Relaxed structures: P63/mmc Zr(0001) on I4/mcm KN3(101)

13 cells of Zr(0001) on 4 of KN3(101), with [1-100] along [1-1-1]; the film is strained by −1.4% and −4.2% in the plane and +1.9% along its normal. The learned potential PET-MAD placed the film on the substrate, for up to three pairs of terminations. DFT then relaxed up to 6 Å on each side of the interface, with the rest of the substrate held and the rest of the film rigid, and the same atoms of each slab alone.

The interface (K32N96Zr65), relaxed in r2SCAN+rVV10:
193
Lattice="-2.1676 5.0578 0 -17.6757 -10.1156 0 0 0 44.8" pbc="T T F"
N -11.343 -2.534 6.896
N -2.505 2.523 6.896
N -12.356 -2.776 7.422
N -3.518 2.282 7.422
N -13.385 -3.031 7.956
N -4.547 2.027 7.956
K -13.085 -5.833 8.346
K -4.247 -0.776 8.346
K -18.753 -5.874 8.374
K -9.915 -0.816 8.374
N -15.977 -5.174 8.93
N -7.14 -0.116 8.93
N -10.338 -5.084 9.087
N -1.5 -0.026 9.087
N -15.958 -4.14 9.489
N -7.12 0.917 9.489
N -10.305 -4.045 9.623
N -1.468 1.013 9.623
N -15.953 -3.107 10.051
N -7.115 1.95 10.051
N -10.268 -2.998 10.168
N -1.43 2.06 10.168
K -13.12 -2.3 10.679
K -4.282 2.758 10.679
K -16.452 -7.212 10.827
K -7.614 -2.155 10.827
N -12.763 -5.129 11.215
N -18.349 -5.014 11.15
N -3.925 -0.071 11.215
N -9.511 0.044 11.15
N -13.675 -5.508 11.848
N -19.221 -5.449 11.809
N -10.383 -0.391 11.809
N -4.837 -0.45 11.848
N -14.588 -5.888 12.484
N -11.253 -0.824 12.467
N -5.751 -0.83 12.484
N -2.415 4.234 12.467
K -16.424 -3.684 13.001
K -10.922 -3.684 13.001
K -7.587 1.374 13.001
K -2.084 1.374 13.001
N -17.008 -7.928 13.512
N -13.673 -2.87 13.512
N -8.17 -2.87 13.512
N -4.835 2.187 13.512
N -17.008 -6.927 14.14
N -13.673 -1.869 14.14
N -8.17 -1.869 14.14
N -4.835 3.188 14.14
N -17.008 -5.926 14.768
N -11.506 -5.926 14.768
N -8.17 -0.869 14.768
N -2.668 -0.868 14.768
K -19.76 -5.113 15.278
K -14.257 -5.113 15.278
K -10.922 -0.055 15.278
K -5.419 -0.055 15.278
N -13.921 -7.962 15.789
N -10.585 -2.905 15.789
N -5.083 -2.905 15.789
N -1.748 2.153 15.789
N -14.841 -8.357 16.417
N -11.505 -3.299 16.417
N -6.003 -3.299 16.417
N -2.668 1.759 16.417
N -15.761 -8.751 17.046
N -12.425 -3.693 17.046
N -6.923 -3.693 17.046
N -3.588 1.365 17.046
K -17.592 -6.542 17.556
K -12.089 -6.542 17.556
K -8.754 -1.485 17.556
K -3.251 -1.484 17.556
N -14.841 -5.729 18.066
N -11.505 -0.671 18.066
N -6.003 -0.671 18.066
N -2.668 4.387 18.066
N -14.841 -4.728 18.695
N -9.338 -4.728 18.695
N -6.003 0.33 18.695
N -0.5 0.33 18.695
N -18.176 -8.785 19.323
N -14.841 -3.727 19.323
N -9.338 -3.727 19.323
N -6.003 1.331 19.323
K -15.411 -7.978 19.848
K -12.099 -2.946 19.788
K -6.588 -2.927 19.846
K -3.286 2.187 19.862
N -11.776 -5.81 20.294
N -8.344 -0.696 20.33
N -17.22 -5.748 20.351
N -2.954 -0.63 20.402
N -12.67 -6.227 20.931
N -18.188 -6.117 20.907
N -9.284 -1.127 20.891
N -3.882 -1.028 21.003
N -19.152 -6.485 21.471
N -10.222 -1.554 21.454
N -13.564 -6.646 21.57
N -4.811 -1.429 21.609
K -9.914 -4.381 22.02
K -15.369 -4.443 22.176
K -6.567 0.782 22.184
K -1.078 0.831 22.191
N -12.704 -3.655 22.476
N -7.136 -3.664 22.57
N -15.971 -8.551 22.671
N -3.937 1.907 22.834
N -12.647 -2.592 22.99
N -15.779 -7.751 23.518
N -7.236 -3.006 23.548
N -12.582 -1.54 23.495
N -3.717 2.886 23.452
N -3.48 3.862 24.072
K -18.321 -5.914 24.16
K -12.896 -5.841 24.253
K -9.922 -1.077 24.27
K -4.283 -0.82 24.323
N -15.6 -6.954 24.364
N -7.363 -2.369 24.532
N -12.174 -4.024 26.084
N -13.53 -3.846 26.116
N -5.707 1.551 26.054
N -16.783 -4.894 26.226
N -4.939 2.652 26.154
N -8.743 0.204 26.392
Zr -3.654 4.175 26.609
Zr -15.933 -6.669 26.785
Zr -7.326 -3.036 26.789
Zr -15.423 -3.543 27.012
Zr -10.333 -4.16 27.109
Zr -6.814 0.115 27.089
Zr -12.608 -2.226 27.325
Zr -3.881 1.14 27.395
Zr -1.13 2.352 27.421
Zr -18.423 -4.732 27.483
Zr -4.368 -2.01 27.637
Zr -9.875 -1.065 27.636
Zr -13.087 -5.435 27.656
Zr -15.122 -8.12 29.751
Zr -8.981 -2.863 29.813
Zr -0.519 0.687 29.838
Zr -2.947 2.745 29.814
Zr -17.651 -6.429 29.904
Zr -15.016 -5.117 29.875
Zr -11.883 -3.804 29.941
Zr -14.424 -2.178 29.931
Zr -6.345 -1.576 29.882
Zr -11.74 -0.726 29.982
Zr -3.217 -0.426 29.954
Zr -8.607 0.46 29.995
Zr -5.694 1.324 29.955
Zr -15.961 -6.66 32.6
Zr -13.075 -5.492 32.6
Zr -18.488 -4.714 32.6
Zr -10.188 -4.325 32.6
Zr -15.601 -3.547 32.6
Zr -7.303 -3.158 32.6
Zr -12.715 -2.38 32.6
Zr -4.416 -1.991 32.6
Zr -9.829 -1.213 32.6
Zr -1.53 -0.824 32.6
Zr -6.943 -0.046 32.6
Zr -4.057 1.122 32.6
Zr -1.171 2.289 32.6
Zr -15.226 -8.29 35.244
Zr -17.753 -6.345 35.244
Zr -14.867 -5.178 35.244
Zr -11.981 -4.01 35.244
Zr -9.095 -2.843 35.244
Zr -14.508 -2.065 35.244
Zr -6.209 -1.676 35.244
Zr -11.622 -0.898 35.244
Zr -3.323 -0.509 35.244
Zr -8.736 0.269 35.244
Zr -0.437 0.658 35.244
Zr -5.849 1.437 35.244
Zr -2.963 2.604 35.244
Zr -15.997 -6.707 37.703
Zr -13.111 -5.54 37.703
Zr -18.524 -4.762 37.703
Zr -10.225 -4.372 37.703
Zr -15.638 -3.594 37.703
Zr -7.339 -3.205 37.703
Zr -12.752 -2.427 37.703
Zr -4.452 -2.038 37.703
Zr -9.866 -1.26 37.703
Zr -1.567 -0.871 37.703
Zr -6.979 -0.093 37.703
Zr -4.093 1.074 37.703
Zr -1.207 2.242 37.703

The strained slab of P63/mmc Zr(0001) alone (Zr65), relaxed in r2SCAN+rVV10:
65
Lattice="-2.1676 5.0578 0 -17.6757 -10.1156 0 0 0 24" pbc="T T F"
Zr -15.918 -6.612 6.862
Zr -13.044 -5.456 6.865
Zr -18.457 -4.668 6.869
Zr -10.138 -4.285 6.868
Zr -15.557 -3.507 6.868
Zr -7.271 -3.1 6.866
Zr -12.681 -2.326 6.865
Zr -4.388 -1.959 6.869
Zr -9.801 -1.181 6.864
Zr -1.48 -0.78 6.862
Zr -6.889 -0.007 6.863
Zr -4.027 1.177 6.866
Zr -1.135 2.323 6.869
Zr -15.197 -8.238 9.329
Zr -17.723 -6.295 9.325
Zr -14.839 -5.126 9.338
Zr -11.952 -3.958 9.319
Zr -9.067 -2.79 9.341
Zr -14.479 -2.013 9.335
Zr -6.18 -1.624 9.343
Zr -11.593 -0.846 9.34
Zr -3.293 -0.458 9.316
Zr -8.707 0.321 9.311
Zr -0.409 0.709 9.342
Zr -5.822 1.487 9.341
Zr -2.935 2.657 9.334
Zr -15.932 -6.666 12.008
Zr -13.046 -5.499 12.008
Zr -18.459 -4.721 12.008
Zr -10.16 -4.332 12.008
Zr -15.573 -3.554 12.008
Zr -7.274 -3.165 12.008
Zr -12.687 -2.386 12.008
Zr -4.388 -1.997 12.008
Zr -9.801 -1.219 12.008
Zr -1.502 -0.83 12.008
Zr -6.915 -0.052 12.008
Zr -4.029 1.115 12.008
Zr -1.143 2.282 12.008
Zr -15.198 -8.297 14.652
Zr -17.724 -6.351 14.652
Zr -14.838 -5.184 14.652
Zr -11.952 -4.017 14.652
Zr -9.066 -2.85 14.652
Zr -14.479 -2.072 14.652
Zr -6.18 -1.683 14.652
Zr -11.593 -0.905 14.652
Zr -3.294 -0.515 14.652
Zr -8.707 0.263 14.652
Zr -0.408 0.652 14.652
Zr -5.821 1.43 14.652
Zr -2.935 2.597 14.652
Zr -15.968 -6.713 17.111
Zr -13.082 -5.546 17.111
Zr -18.495 -4.768 17.111
Zr -10.196 -4.379 17.111
Zr -15.609 -3.601 17.111
Zr -7.31 -3.212 17.111
Zr -12.723 -2.434 17.111
Zr -4.424 -2.045 17.111
Zr -9.837 -1.266 17.111
Zr -1.538 -0.877 17.111
Zr -6.951 -0.099 17.111
Zr -4.065 1.068 17.111
Zr -1.179 2.235 17.111
